Tetragonal Ta16Cu2Au2AlGa3 from first principles

Ta16Cu2Au2AlGa3 was built from Ta4CuGa (I422; itself a constructed crystal) by making a 1 + 1 superlattice of Cu and Au (001) planes, then replacing 25% of the Ga by Al in an ordered pattern.

Method
We optimised the atoms and lattice with plane-wave r2SCAN in VASP, keeping the symmetry. For comparison we relaxed it with PBEsol (VASP) and the machine-learned potential PET-MAD-S 1.6.

Computing times, on virtual CPUs of a shared Intel Xeon server
Method | k-points | One run
r2SCAN (VASP) | 5×5×5 | 6.5 min on 16 CPUs
PBEsol (VASP) | 5×5×5 | 2.5 min on 12 CPUs
PET-MAD-S 1.6 | n/a | under 1 s on 1 CPU
One run is the wall time to compute the 24-atom cell from scratch, at fixed geometry with those k-points, plus any analysis of its bands, orbitals and charges, which differs between methods.

The density of states is a broadened average over interpolated bands, and can be 20% or more from the value at the Fermi level itself. The k-mesh alone can make changes of about 3% in the density of states, so its trend here is hardly resolved.

Structure
data_Ta16Cu2Au2AlGa3
_symmetry_space_group_name_H-M 'I422'
_symmetry_Int_Tables_number 97
_cell_length_a 8.954
_cell_length_b 8.954
_cell_length_c 10.169
_cell_angle_alpha 90
_cell_angle_beta 90
_cell_angle_gamma 90
loop_
_atom_site_label
_atom_site_fract_x
_atom_site_fract_y
_atom_site_fract_z
Au1 0 0.5 0
Cu1 0 0 0.2526
Al1 0 0 0.5
Ga1 0 0 0
Ga2 0 0.5 0.25
Ta1 0.2451 0.0963 0.3712
Ta2 0.0945 0.2436 0.1293

Properties
Formation energy (eV/atom): r2SCAN gives −0.119, PBEsol gives −0.094, PET-MAD-S 1.6 gives −0.136
Volume per atom (Å³): r2SCAN gives 16.99, PBEsol gives 16.70, PET-MAD-S 1.6 gives 16.90
Bulk modulus (GPa): PET-MAD-S 1.6 gives 194
Density of states within 0.4 eV of E_F (states/eV per atom): r2SCAN gives 0.61, PBEsol gives 0.67

It has no band gap in r2SCAN, and the states at the Fermi level are mainly Ta d.

Stability
At 0 K, PET-MAD-S 1.6 finds no imaginary vibration at the zone centre. Its r2SCAN energy of mixing from Ta8CuAuGa2 and Ta8CuAuAl2 in the P422 structure is +5 meV/atom.